Relaxed structures from a DFT study of Se on Si's site next to interstitial O in Si (Fd-3m)

They can include metastable forms and reference structures, such as a clean host or a free molecule. Learned potentials proposed many of the starting structures, and made any amorphous part.

A periodic cell (OSeSi215, charge +1, net moment 1 μB), relaxed in HSE06:
217
Lattice="16.3327 0 0 0 0 16.3327 0 -16.3327 0" pbc="T T T"
Si 6.119 -15.652 0.685
Si 0.684 -15.644 0.69
Si 11.56 -15.648 0.697
Si 3.403 -12.934 0.682
Si 8.843 -12.928 0.685
Si 14.29 -12.915 0.699
Si 0.685 -10.202 0.686
Si 6.125 -10.209 0.68
Si 11.567 -10.204 0.685
Si 3.407 -7.488 0.673
Si 8.848 -7.486 0.679
Si 14.291 -7.487 0.688
Si 0.682 -4.763 0.68
Si 6.131 -4.767 0.673
Si 11.569 -4.765 0.681
Si 3.411 -2.04 0.686
Si 8.837 -2.045 0.69
Si 14.29 -2.039 0.692
Si 4.76 -14.293 2.047
Si 15.651 -14.286 2.048
Si 2.041 -11.574 2.04
Si 7.483 -11.568 2.045
Si 15.65 -8.859 2.036
Si 4.765 -8.849 2.039
Si 10.207 -8.844 2.044
Si 2.046 -6.132 2.032
Si 7.489 -6.126 2.038
Si 12.931 -6.122 2.043
Si 4.776 -3.406 2.033
Si 10.212 -3.401 2.041
Si 15.655 -3.405 2.043
Si 2.045 -0.681 2.043
Si 7.485 -0.678 2.042
Si 12.927 -0.677 2.049
Si 10.2 -14.286 2.052
Si 12.924 -11.561 2.054
Si 3.4 -15.654 3.409
Si 8.843 -15.652 3.408
Si 14.292 -15.65 3.405
Si 0.681 -12.93 3.408
Si 6.124 -12.934 3.403
Si 11.567 -12.928 3.41
Si 3.408 -10.219 3.396
Si 8.848 -10.209 3.403
Si 14.291 -10.207 3.409
Si 0.689 -7.513 3.376
Si 6.131 -7.491 3.397
Si 11.571 -7.484 3.402
Si 3.418 -4.775 3.384
Si 8.855 -4.767 3.397
Si 14.294 -4.765 3.402
Si 0.687 -2.046 3.399
Si 6.135 -2.047 3.392
Si 11.57 -2.042 3.406
Si 15.652 -6.172 4.718
Si 2.058 -3.418 4.737
Si 4.781 -0.686 4.746
Si 2.035 -14.293 4.773
Si 7.481 -14.293 4.768
Si 12.931 -14.291 4.766
Si 4.764 -11.576 4.763
Si 10.205 -11.569 4.767
Si 15.651 -11.57 4.766
Si 2.046 -8.862 4.753
Si 7.489 -8.849 4.763
Si 12.928 -8.846 4.764
Si 4.772 -6.133 4.756
Si 10.214 -6.124 4.762
Si 7.494 -3.406 4.752
Si 12.934 -3.399 4.766
Si 10.208 -0.68 4.764
Si 15.657 -0.682 4.757
Si 0.717 -4.85 6.039
Si 0.676 -15.664 6.132
Si 6.118 -15.654 6.128
Si 11.573 -15.654 6.125
Si 3.4 -12.932 6.128
Si 8.846 -12.934 6.124
Si 14.29 -12.93 6.127
Si 0.681 -10.21 6.123
Si 6.131 -10.219 6.12
Si 11.568 -10.206 6.122
Si 3.419 -7.512 6.108
Si 8.855 -7.488 6.12
Si 14.293 -7.489 6.121
Si 6.144 -4.775 6.109
Si 11.573 -4.76 6.125
Si 3.439 -2.066 6.089
Si 8.841 -2.04 6.117
Si 14.314 -2.048 6.121
Si 15.696 -3.503 7.363
Si 2.092 -0.696 7.436
Si 4.754 -14.293 7.492
Si 10.208 -14.291 7.487
Si 15.654 -14.285 7.496
Si 2.041 -11.568 7.486
Si 7.487 -11.574 7.486
Si 12.929 -11.562 7.485
Si 4.775 -8.862 7.481
Si 10.211 -8.846 7.485
Si 15.653 -8.849 7.482
Si 2.063 -6.159 7.465
Si 7.496 -6.132 7.482
Si 12.931 -6.121 7.486
Si 4.79 -3.418 7.469
Si 10.199 -3.405 7.476
Si 7.484 -0.681 7.482
Si 12.938 -0.686 7.486
Si 0.882 -2.293 8.645
Si 8.837 -15.644 8.843
Si 14.176 -15.543 8.846
Si 6.12 -12.93 8.847
Si 11.527 -12.884 8.842
Si 3.405 -10.21 8.846
Si 8.841 -10.202 8.843
Si 14.289 -10.202 8.846
Si 0.69 -7.495 8.837
Si 6.151 -7.513 8.838
Si 11.572 -7.484 8.846
Si 3.488 -4.85 8.811
Si 8.847 -4.763 8.846
Si 14.337 -4.769 8.819
Si 6.128 -2.046 8.841
Si 11.54 -2.017 8.829
Si 3.396 -15.664 8.851
Si 0.674 -12.92 8.853
O 16.171 -1.595 9.689
Si 12.823 -3.495 10.094
Si 2.032 -14.286 10.206
Si 7.48 -14.286 10.209
Si 12.864 -14.205 10.231
Si 4.761 -11.569 10.209
Si 15.649 -11.556 10.211
Si 10.185 -11.544 10.216
Si 7.491 -8.859 10.21
Si 2.046 -8.849 10.207
Si 12.928 -8.844 10.208
Si 4.81 -6.172 10.208
Si 10.201 -6.131 10.202
Si 15.66 -6.136 10.2
Si 2.165 -3.503 10.164
Si 7.484 -3.405 10.205
Si 4.771 -0.682 10.203
Si 10.187 -0.672 10.211
Si 15.455 -0.354 10.404
Si 0.708 -4.769 11.523
Si 3.406 -2.048 11.546
Si 6.123 -15.65 11.568
Si 11.52 -15.608 11.559
Si 3.4 -12.93 11.57
Si 8.829 -12.914 11.57
Si 14.276 -12.89 11.584
Si 0.682 -10.202 11.571
Si 6.118 -10.207 11.569
Si 11.56 -10.193 11.572
Si 3.406 -7.489 11.567
Si 8.84 -7.487 11.57
Si 14.294 -7.487 11.566
Si 6.125 -4.765 11.566
Si 11.553 -4.78 11.581
Si 8.835 -2.039 11.57
Si 0.682 -15.543 11.684
Se 14.157 -1.975 11.703
Si 4.761 -14.291 12.929
Si 10.177 -14.268 12.949
Si 2.042 -11.562 12.932
Si 7.474 -11.561 12.936
Si 12.915 -11.543 12.945
Si 4.763 -8.846 12.933
Si 10.201 -8.839 12.934
Si 15.652 -8.844 12.932
Si 2.041 -6.121 12.929
Si 7.484 -6.122 12.93
Si 12.932 -6.131 12.929
Si 4.761 -3.399 12.926
Si 10.198 -3.398 12.927
Si 2.042 -0.686 12.922
Si 7.479 -0.677 12.933
Si 15.629 -14.205 12.996
Si 15.766 -3.495 13.037
Si 12.783 -0.536 13.077
Si 3.402 -15.654 14.287
Si 8.831 -15.648 14.3
Si 14.302 -15.608 14.34
Si 0.686 -12.884 14.333
Si 6.118 -12.928 14.294
Si 11.561 -12.918 14.299
Si 3.405 -10.207 14.292
Si 8.842 -10.204 14.293
Si 14.288 -10.193 14.3
Si 0.681 -7.484 14.288
Si 6.126 -7.484 14.289
Si 11.565 -7.483 14.295
Si 3.403 -4.76 14.287
Si 8.846 -4.765 14.291
Si 14.279 -4.78 14.307
Si 11.525 -2.054 14.335
Si 0.699 -2.017 14.32
Si 6.122 -2.042 14.29
Si 2.042 -8.846 15.649
Si 4.765 -6.124 15.647
Si 7.487 -3.401 15.648
Si 2.041 -14.291 15.652
Si 7.475 -14.286 15.66
Si 12.911 -14.268 15.683
Si 4.76 -11.569 15.655
Si 10.2 -11.561 15.66
Si 15.644 -11.544 15.675
Si 7.484 -8.844 15.653
Si 12.926 -8.839 15.659
Si 10.208 -6.121 15.652
Si 15.658 -6.131 15.659
Si 2.051 -3.405 15.661
Si 12.933 -3.398 15.662
Si 4.763 -0.68 15.652
Si 10.183 -0.667 15.677
Si 15.649 -0.672 15.673

A periodic cell (OSeSi215, charge +2), relaxed in HSE06:
217
Lattice="16.3327 0 0 0 0 16.3327 0 -16.3327 0" pbc="T T T"
Si 0.675 -15.655 0.68
Si 6.111 -15.648 0.69
Si 11.548 -15.636 0.711
Si 3.398 -12.929 0.683
Si 8.837 -12.921 0.69
Si 14.289 -12.882 0.729
Si 0.682 -10.213 0.676
Si 6.122 -10.205 0.682
Si 11.563 -10.191 0.693
Si 3.405 -7.488 0.677
Si 8.846 -7.479 0.682
Si 14.291 -7.484 0.678
Si 0.678 -4.764 0.679
Si 6.13 -4.763 0.676
Si 11.574 -4.762 0.673
Si 3.402 -2.042 0.681
Si 8.823 -2.038 0.704
Si 14.284 -2.041 0.69
Si 4.755 -14.287 2.047
Si 15.649 -14.288 2.042
Si 2.039 -11.57 2.042
Si 7.479 -11.563 2.048
Si 15.652 -8.851 2.035
Si 4.763 -8.846 2.041
Si 10.202 -8.836 2.049
Si 2.044 -6.128 2.033
Si 7.486 -6.122 2.041
Si 12.929 -6.125 2.038
Si 4.769 -3.404 2.035
Si 10.21 -3.401 2.036
Si 15.65 -3.406 2.039
Si 2.041 -0.68 2.039
Si 12.922 -0.676 2.045
Si 10.19 -14.278 2.063
Si 12.92 -11.54 2.069
Si 7.472 -0.675 2.055
Si 3.4 -15.654 3.402
Si 8.838 -15.648 3.416
Si 14.287 -15.649 3.398
Si 0.68 -12.933 3.4
Si 6.122 -12.929 3.405
Si 11.563 -12.92 3.413
Si 3.404 -10.211 3.399
Si 8.845 -10.205 3.406
Si 14.292 -10.2 3.413
Si 0.687 -7.493 3.391
Si 6.128 -7.488 3.399
Si 11.569 -7.481 3.405
Si 3.413 -4.772 3.389
Si 8.851 -4.763 3.398
Si 14.292 -4.769 3.397
Si 0.685 -2.047 3.393
Si 6.125 -2.046 3.403
Si 11.566 -2.042 3.401
Si 15.653 -6.138 4.748
Si 2.053 -3.409 4.743
Si 15.654 -0.683 4.745
Si 2.045 -14.287 4.759
Si 7.48 -14.287 4.772
Si 12.929 -14.291 4.76
Si 4.764 -11.568 4.763
Si 10.202 -11.565 4.772
Si 15.655 -11.574 4.762
Si 2.044 -8.852 4.758
Si 12.926 -8.852 4.759
Si 7.486 -8.846 4.764
Si 4.769 -6.128 4.758
Si 10.207 -6.122 4.763
Si 7.492 -3.404 4.758
Si 12.924 -3.413 4.753
Si 4.775 -0.677 4.752
Si 10.206 -0.685 4.765
Si 0.68 -15.659 6.105
Si 6.125 -15.654 6.128
Si 11.565 -15.642 6.121
Si 3.405 -12.932 6.123
Si 8.845 -12.929 6.129
Si 14.28 -12.929 6.123
Si 0.685 -10.216 6.118
Si 6.128 -10.211 6.123
Si 11.567 -10.208 6.128
Si 3.413 -7.496 6.115
Si 8.851 -7.487 6.122
Si 14.299 -7.511 6.102
Si 0.708 -4.788 6.094
Si 6.138 -4.772 6.115
Si 11.569 -4.765 6.125
Si 3.435 -2.062 6.093
Si 8.847 -2.042 6.125
Si 14.298 -2.049 6.096
Si 12.924 -6.171 7.442
Si 15.64 -3.444 7.435
Si 2.101 -0.66 7.427
Si 4.768 -14.287 7.482
Si 10.204 -14.295 7.491
Si 15.679 -14.28 7.475
Si 2.049 -11.569 7.479
Si 7.486 -11.57 7.488
Si 12.929 -11.57 7.49
Si 4.77 -8.852 7.483
Si 15.655 -8.861 7.475
Si 10.206 -8.848 7.487
Si 2.051 -6.142 7.476
Si 7.494 -6.128 7.483
Si 4.785 -3.409 7.474
Si 10.205 -3.403 7.488
Si 7.489 -0.68 7.486
Si 12.918 -0.718 7.462
Si 0.837 -2.167 8.69
Si 3.423 -15.659 8.847
Si 14.207 -15.586 8.773
Si 0.678 -12.913 8.85
Si 6.127 -12.933 8.847
Si 11.572 -12.94 8.844
Si 3.41 -10.216 8.843
Si 8.852 -10.213 8.845
Si 14.289 -10.208 8.844
Si 0.697 -7.514 8.831
Si 6.136 -7.493 8.84
Si 11.569 -7.491 8.846
Si 14.319 -4.855 8.779
Si 3.433 -4.788 8.82
Si 8.849 -4.764 8.849
Si 6.135 -2.047 8.842
Si 8.847 -15.655 8.852
Si 11.559 -2.033 8.856
Si 12.926 -3.513 10.077
Se 15.78 -0.736 10.08
Si 2.053 -14.28 10.181
Si 7.485 -14.288 10.211
Si 4.765 -11.574 10.205
Si 10.209 -11.572 10.214
Si 15.649 -11.56 10.211
Si 2.052 -8.861 10.205
Si 7.492 -8.851 10.208
Si 12.927 -8.852 10.206
Si 15.667 -6.17 10.193
Si 4.78 -6.138 10.208
Si 10.212 -6.122 10.207
Si 2.092 -3.444 10.22
Si 7.488 -3.406 10.21
Si 4.782 -0.683 10.206
Si 10.199 -0.672 10.234
Si 12.904 -14.291 10.272
Si 14.461 -2.372 11.399
Si 0.748 -4.855 11.541
Si 6.129 -15.649 11.573
Si 11.436 -15.552 11.621
Si 3.405 -12.929 11.58
Si 8.798 -12.882 11.571
Si 14.283 -12.907 11.577
Si 0.683 -10.208 11.571
Si 6.115 -10.2 11.568
Si 11.564 -10.205 11.571
Si 3.426 -7.511 11.561
Si 8.849 -7.484 11.569
Si 14.294 -7.501 11.566
Si 6.131 -4.769 11.568
Si 11.582 -4.767 11.577
Si 3.431 -2.049 11.562
Si 8.837 -2.041 11.576
Si 0.754 -15.586 11.654
O 13.743 -1.148 12.117
Si 4.767 -14.291 12.931
Si 2.038 -11.57 12.931
Si 12.915 -11.557 12.945
Si 7.458 -11.539 12.94
Si 4.768 -8.852 12.934
Si 15.654 -8.852 12.933
Si 10.204 -8.844 12.932
Si 2.086 -6.171 12.936
Si 7.49 -6.125 12.931
Si 12.936 -6.138 12.924
Si 15.783 -3.513 12.934
Si 4.774 -3.413 12.936
Si 10.213 -3.388 12.929
Si 2.065 -0.718 12.942
Si 7.482 -0.676 12.938
Si 15.588 -14.291 12.956
Si 10.116 -14.201 12.972
Si 12.705 -0.422 13.155
Si 3.406 -15.642 14.295
Si 8.816 -15.636 14.312
Si 0.684 -12.94 14.288
Si 6.115 -12.92 14.298
Si 11.544 -12.895 14.316
Si 3.4 -10.208 14.293
Si 8.835 -10.191 14.297
Si 14.289 -10.205 14.296
Si 0.681 -7.491 14.291
Si 6.123 -7.481 14.291
Si 11.568 -7.487 14.292
Si 3.403 -4.765 14.291
Si 8.855 -4.762 14.286
Si 14.283 -4.767 14.278
Si 0.672 -2.033 14.301
Si 6.126 -2.042 14.294
Si 14.239 -15.552 14.424
Si 11.504 -2.024 14.357
Si 15.653 -6.122 15.648
Si 12.931 -3.388 15.647
Si 2.037 -14.295 15.656
Si 7.464 -14.278 15.67
Si 12.888 -14.202 15.744
Si 4.755 -11.565 15.658
Si 15.646 -11.572 15.651
Si 10.189 -11.541 15.671
Si 2.041 -8.848 15.654
Si 7.479 -8.836 15.658
Si 12.928 -8.844 15.656
Si 4.764 -6.122 15.654
Si 10.21 -6.122 15.651
Si 2.04 -3.403 15.655
Si 7.491 -3.401 15.65
Si 4.762 -0.685 15.654
Si 10.16 -0.653 15.7
Si 15.626 -0.672 15.661

A periodic cell (OSeSi215, charge +2), relaxed in HSE06:
217
Lattice="16.3327 0 0 0 0 16.3327 0 -16.3327 0" pbc="T T T"
Si 6.118 -15.652 0.686
Si 0.686 -15.643 0.691
Si 11.557 -15.647 0.702
Si 3.404 -12.933 0.681
Si 8.841 -12.927 0.686
Si 14.29 -12.917 0.697
Si 0.684 -10.203 0.685
Si 6.124 -10.21 0.68
Si 11.566 -10.204 0.687
Si 3.408 -7.491 0.672
Si 8.846 -7.487 0.681
Si 14.288 -7.482 0.682
Si 0.682 -4.765 0.684
Si 6.13 -4.768 0.672
Si 11.565 -4.769 0.685
Si 3.404 -2.038 0.679
Si 8.835 -2.046 0.692
Si 14.288 -2.04 0.699
Si 4.759 -14.292 2.047
Si 15.651 -14.287 2.048
Si 2.041 -11.574 2.04
Si 7.482 -11.568 2.045
Si 4.765 -8.851 2.039
Si 15.651 -8.856 2.032
Si 10.206 -8.845 2.045
Si 2.048 -6.136 2.031
Si 7.488 -6.126 2.039
Si 12.93 -6.123 2.044
Si 4.773 -3.407 2.028
Si 10.21 -3.401 2.042
Si 15.655 -3.406 2.046
Si 2.045 -0.681 2.043
Si 7.486 -0.677 2.042
Si 10.198 -14.283 2.055
Si 12.923 -11.562 2.053
Si 12.925 -0.676 2.052
Si 3.401 -15.654 3.408
Si 8.841 -15.652 3.409
Si 14.292 -15.65 3.405
Si 0.682 -12.931 3.407
Si 6.124 -12.934 3.403
Si 11.566 -12.928 3.411
Si 3.408 -10.22 3.396
Si 8.847 -10.21 3.403
Si 14.291 -10.204 3.409
Si 0.69 -7.516 3.375
Si 6.131 -7.493 3.396
Si 11.571 -7.486 3.403
Si 3.42 -4.777 3.381
Si 8.855 -4.768 3.397
Si 14.294 -4.767 3.402
Si 0.688 -2.047 3.399
Si 6.138 -2.048 3.389
Si 11.569 -2.043 3.406
Si 15.654 -6.173 4.715
Si 2.062 -3.42 4.733
Si 4.787 -0.685 4.74
Si 2.036 -14.294 4.772
Si 7.48 -14.292 4.768
Si 12.932 -14.291 4.766
Si 4.765 -11.577 4.763
Si 10.205 -11.568 4.768
Si 15.652 -11.571 4.766
Si 2.047 -8.864 4.751
Si 7.489 -8.851 4.762
Si 12.928 -8.843 4.769
Si 4.773 -6.134 4.754
Si 10.212 -6.126 4.762
Si 7.499 -3.407 4.755
Si 12.935 -3.4 4.764
Si 10.208 -0.681 4.764
Si 15.659 -0.682 4.754
Si 0.723 -4.854 6.033
Si 0.679 -15.668 6.13
Si 6.119 -15.654 6.127
Si 11.571 -15.653 6.122
Si 3.401 -12.933 6.127
Si 8.846 -12.933 6.123
Si 14.289 -12.934 6.129
Si 0.682 -10.211 6.121
Si 6.132 -10.22 6.119
Si 11.569 -10.207 6.123
Si 3.422 -7.515 6.106
Si 8.855 -7.491 6.119
Si 14.297 -7.483 6.126
Si 6.146 -4.777 6.107
Si 11.574 -4.76 6.121
Si 3.45 -2.069 6.077
Si 14.317 -2.051 6.116
Si 8.848 -2.038 6.123
Si 15.704 -3.504 7.353
Si 2.107 -0.699 7.42
Si 4.755 -14.294 7.491
Si 10.207 -14.291 7.485
Si 15.66 -14.289 7.499
Si 2.043 -11.569 7.485
Si 7.487 -11.574 7.486
Si 12.929 -11.565 7.486
Si 4.776 -8.864 7.48
Si 15.654 -8.851 7.481
Si 10.211 -8.848 7.484
Si 2.066 -6.161 7.461
Si 7.496 -6.136 7.479
Si 12.927 -6.115 7.489
Si 4.794 -3.42 7.465
Si 10.204 -3.413 7.482
Si 7.484 -0.681 7.483
Si 12.939 -0.69 7.476
Si 0.905 -2.3 8.622
Si 3.397 -15.668 8.848
Si 8.836 -15.643 8.841
Si 14.16 -15.543 8.843
Si 6.12 -12.93 8.846
Si 11.524 -12.885 8.841
Si 3.406 -10.211 8.845
Si 8.842 -10.203 8.843
Si 14.289 -10.203 8.844
Si 0.695 -7.498 8.832
Si 6.152 -7.516 8.837
Si 11.573 -7.485 8.846
Si 3.494 -4.854 8.805
Si 8.843 -4.765 8.846
Si 14.355 -4.764 8.821
Si 6.128 -2.047 8.839
Si 11.545 -2.005 8.835
Si 0.674 -12.917 8.853
O 16.2 -1.574 9.659
Si 12.856 -3.47 10.123
Si 2.029 -14.289 10.2
Si 7.48 -14.287 10.209
Si 12.862 -14.2 10.236
Si 4.761 -11.572 10.208
Si 15.649 -11.554 10.211
Si 10.185 -11.545 10.216
Si 2.046 -8.851 10.206
Si 7.496 -8.856 10.209
Si 12.927 -8.847 10.206
Si 4.812 -6.173 10.206
Si 10.206 -6.126 10.197
Si 15.66 -6.149 10.2
Si 2.174 -3.503 10.156
Si 7.481 -3.406 10.204
Si 4.773 -0.682 10.201
Si 10.179 -0.674 10.215
Si 15.481 -0.351 10.378
Si 0.706 -4.764 11.505
Si 3.411 -2.051 11.543
Si 6.122 -15.65 11.567
Si 11.518 -15.611 11.557
Si 3.398 -12.934 11.57
Si 8.83 -12.917 11.569
Si 14.275 -12.886 11.584
Si 0.683 -10.203 11.571
Si 6.118 -10.204 11.569
Si 11.558 -10.194 11.572
Si 3.401 -7.483 11.563
Si 8.845 -7.482 11.572
Si 14.294 -7.496 11.566
Si 6.125 -4.767 11.566
Si 11.558 -4.775 11.596
Si 8.828 -2.04 11.571
Si 0.685 -15.543 11.699
Se 14.163 -1.986 11.697
Si 4.762 -14.291 12.928
Si 2.041 -11.565 12.931
Si 7.474 -11.562 12.937
Si 12.914 -11.541 12.946
Si 4.758 -8.843 12.932
Si 10.201 -8.84 12.934
Si 15.654 -8.847 12.933
Si 2.038 -6.115 12.933
Si 7.483 -6.123 12.93
Si 12.933 -6.143 12.927
Si 4.763 -3.4 12.925
Si 10.187 -3.396 12.93
Si 2.051 -0.69 12.921
Si 7.476 -0.676 12.935
Si 10.177 -14.268 12.958
Si 15.624 -14.2 12.998
Si 15.736 -3.47 13.004
Si 12.773 -0.556 13.087
Si 3.405 -15.653 14.289
Si 8.825 -15.647 14.303
Si 14.303 -15.611 14.342
Si 0.686 -12.885 14.335
Si 6.116 -12.928 14.294
Si 11.559 -12.913 14.301
Si 3.404 -10.207 14.291
Si 8.84 -10.204 14.294
Si 14.288 -10.194 14.302
Si 0.682 -7.485 14.287
Si 6.124 -7.486 14.289
Si 11.562 -7.486 14.298
Si 3.406 -4.76 14.286
Si 8.842 -4.769 14.295
Si 14.264 -4.775 14.302
Si 0.692 -2.005 14.315
Si 6.121 -2.043 14.291
Si 11.51 -2.063 14.35
Si 2.043 -8.848 15.649
Si 4.765 -6.126 15.648
Si 7.485 -3.401 15.649
Si 2.042 -14.291 15.653
Si 7.472 -14.283 15.662
Si 12.902 -14.268 15.683
Si 4.76 -11.568 15.655
Si 10.197 -11.559 15.662
Si 15.643 -11.545 15.675
Si 7.482 -8.845 15.654
Si 12.925 -8.84 15.659
Si 10.205 -6.123 15.654
Si 15.663 -6.126 15.654
Si 2.045 -3.413 15.656
Si 12.93 -3.396 15.672
Si 4.763 -0.681 15.652
Si 10.176 -0.661 15.684
Si 15.645 -0.674 15.681

A periodic cell (OSeSi215), relaxed in HSE06:
217
Lattice="16.3327 0 0 0 0 16.3327 0 -16.3327 0" pbc="T T T"
Si 6.12 -15.653 0.682
Si 11.563 -15.65 0.691
Si 0.683 -15.647 0.689
Si 3.403 -12.935 0.68
Si 8.845 -12.929 0.682
Si 14.291 -12.914 0.698
Si 0.685 -10.202 0.685
Si 6.126 -10.209 0.678
Si 11.568 -10.205 0.683
Si 3.407 -7.486 0.672
Si 8.85 -7.485 0.677
Si 14.293 -7.492 0.69
Si 0.681 -4.762 0.674
Si 6.131 -4.766 0.672
Si 11.573 -4.764 0.678
Si 3.413 -2.041 0.688
Si 8.839 -2.045 0.688
Si 14.291 -2.039 0.684
Si 4.76 -14.295 2.045
Si 10.203 -14.288 2.049
Si 15.652 -14.287 2.047
Si 2.041 -11.574 2.039
Si 7.484 -11.569 2.043
Si 15.65 -8.861 2.039
Si 4.765 -8.849 2.037
Si 10.208 -8.844 2.042
Si 2.044 -6.129 2.03
Si 7.49 -6.126 2.037
Si 12.931 -6.123 2.042
Si 4.777 -3.405 2.035
Si 10.213 -3.402 2.039
Si 15.655 -3.405 2.04
Si 2.046 -0.681 2.043
Si 7.485 -0.68 2.042
Si 12.929 -0.679 2.045
Si 12.925 -11.562 2.053
Si 3.399 -15.655 3.409
Si 8.845 -15.653 3.407
Si 14.292 -15.651 3.404
Si 0.68 -12.929 3.407
Si 6.125 -12.934 3.402
Si 11.568 -12.93 3.408
Si 3.408 -10.218 3.395
Si 8.849 -10.209 3.402
Si 14.291 -10.208 3.408
Si 0.689 -7.511 3.376
Si 6.131 -7.491 3.396
Si 11.572 -7.484 3.401
Si 3.417 -4.774 3.385
Si 8.855 -4.766 3.396
Si 14.294 -4.765 3.401
Si 0.685 -2.046 3.398
Si 6.133 -2.047 3.394
Si 11.571 -2.042 3.404
Si 15.651 -6.171 4.719
Si 2.055 -3.418 4.739
Si 4.777 -0.687 4.75
Si 2.035 -14.293 4.772
Si 7.482 -14.294 4.767
Si 12.931 -14.292 4.766
Si 4.764 -11.576 4.763
Si 10.206 -11.57 4.766
Si 15.651 -11.568 4.764
Si 2.046 -8.861 4.752
Si 7.49 -8.849 4.763
Si 12.928 -8.848 4.761
Si 4.771 -6.132 4.756
Si 10.216 -6.122 4.763
Si 7.492 -3.405 4.75
Si 12.934 -3.399 4.766
Si 10.209 -0.681 4.764
Si 15.656 -0.683 4.758
Si 0.713 -4.847 6.044
Si 0.675 -15.662 6.131
Si 6.118 -15.655 6.128
Si 11.576 -15.657 6.128
Si 3.399 -12.932 6.128
Si 8.847 -12.935 6.124
Si 14.291 -12.926 6.123
Si 0.681 -10.21 6.122
Si 6.132 -10.218 6.12
Si 11.569 -10.206 6.121
Si 3.418 -7.511 6.109
Si 8.855 -7.486 6.121
Si 14.29 -7.493 6.119
Si 6.143 -4.773 6.11
Si 11.575 -4.759 6.128
Si 3.431 -2.063 6.096
Si 8.84 -2.041 6.114
Si 14.312 -2.047 6.124
Si 15.692 -3.503 7.37
Si 2.081 -0.692 7.446
Si 4.755 -14.293 7.492
Si 10.209 -14.292 7.488
Si 15.651 -14.283 7.491
Si 2.041 -11.568 7.486
Si 7.489 -11.574 7.486
Si 12.929 -11.561 7.483
Si 4.775 -8.861 7.482
Si 10.212 -8.845 7.485
Si 15.653 -8.849 7.481
Si 2.06 -6.158 7.467
Si 7.497 -6.129 7.483
Si 12.935 -6.122 7.486
Si 4.788 -3.418 7.472
Si 10.201 -3.398 7.476
Si 7.485 -0.681 7.481
Si 12.939 -0.683 7.493
Si 0.866 -2.287 8.661
Si 8.838 -15.647 8.845
Si 14.19 -15.542 8.844
Si 6.12 -12.929 8.847
Si 11.531 -12.885 8.842
Si 3.405 -10.21 8.846
Si 8.842 -10.202 8.842
Si 14.289 -10.202 8.846
Si 0.688 -7.494 8.84
Si 6.151 -7.511 8.838
Si 11.573 -7.481 8.847
Si 3.483 -4.847 8.815
Si 8.853 -4.762 8.846
Si 14.326 -4.771 8.82
Si 6.129 -2.046 8.842
Si 11.543 -2.025 8.83
Si 3.396 -15.662 8.852
Si 0.675 -12.922 8.852
O 16.151 -1.607 9.708
Si 12.805 -3.514 10.082
Si 2.036 -14.284 10.209
Si 7.48 -14.286 10.208
Si 12.867 -14.211 10.226
Si 4.763 -11.568 10.209
Si 15.649 -11.558 10.211
Si 10.187 -11.544 10.214
Si 7.489 -8.861 10.21
Si 2.046 -8.849 10.207
Si 12.93 -8.842 10.208
Si 4.808 -6.172 10.209
Si 10.201 -6.134 10.207
Si 15.662 -6.128 10.198
Si 2.157 -3.503 10.168
Si 7.487 -3.405 10.205
Si 4.769 -0.683 10.204
Si 10.194 -0.671 10.208
Si 15.44 -0.349 10.419
Si 0.708 -4.771 11.534
Si 3.403 -2.047 11.548
Si 6.123 -15.651 11.568
Si 11.525 -15.608 11.557
Si 3.404 -12.927 11.569
Si 8.829 -12.913 11.569
Si 14.278 -12.896 11.582
Si 0.681 -10.202 11.57
Si 6.12 -10.208 11.569
Si 11.562 -10.194 11.571
Si 3.409 -7.493 11.57
Si 8.837 -7.492 11.567
Si 14.294 -7.48 11.566
Si 6.126 -4.765 11.566
Si 11.552 -4.784 11.573
Si 8.843 -2.039 11.569
Si 0.682 -15.542 11.669
Se 14.153 -1.975 11.707
Si 4.761 -14.292 12.928
Si 10.179 -14.27 12.942
Si 2.044 -11.561 12.931
Si 7.475 -11.562 12.934
Si 12.917 -11.546 12.943
Si 4.767 -8.849 12.932
Si 10.202 -8.84 12.934
Si 15.652 -8.842 12.93
Si 2.041 -6.122 12.925
Si 7.485 -6.123 12.928
Si 12.929 -6.124 12.931
Si 4.761 -3.399 12.925
Si 10.207 -3.402 12.926
Si 2.034 -0.683 12.92
Si 7.482 -0.679 12.93
Si 15.634 -14.211 12.993
Si 15.779 -3.515 13.056
Si 12.786 -0.523 13.074
Si 3.399 -15.657 14.284
Si 8.836 -15.65 14.297
Si 14.302 -15.608 14.334
Si 0.685 -12.885 14.329
Si 6.119 -12.93 14.292
Si 11.564 -12.923 14.296
Si 3.406 -10.206 14.291
Si 8.844 -10.205 14.292
Si 14.289 -10.194 14.298
Si 0.681 -7.481 14.287
Si 6.126 -7.484 14.288
Si 11.568 -7.484 14.292
Si 3.399 -4.759 14.285
Si 8.849 -4.764 14.287
Si 14.287 -4.785 14.309
Si 11.535 -2.051 14.325
Si 0.697 -2.025 14.317
Si 6.123 -2.042 14.289
Si 2.042 -8.845 15.647
Si 4.764 -6.122 15.644
Si 10.21 -6.121 15.649
Si 7.488 -3.402 15.646
Si 2.039 -14.292 15.651
Si 7.479 -14.288 15.657
Si 12.918 -14.271 15.68
Si 4.761 -11.57 15.654
Si 10.203 -11.563 15.657
Si 15.645 -11.544 15.673
Si 7.485 -8.844 15.652
Si 12.926 -8.84 15.658
Si 15.653 -6.134 15.659
Si 2.051 -3.398 15.658
Si 12.934 -3.402 15.653
Si 4.763 -0.681 15.65
Si 10.19 -0.672 15.67
Si 15.652 -0.671 15.665
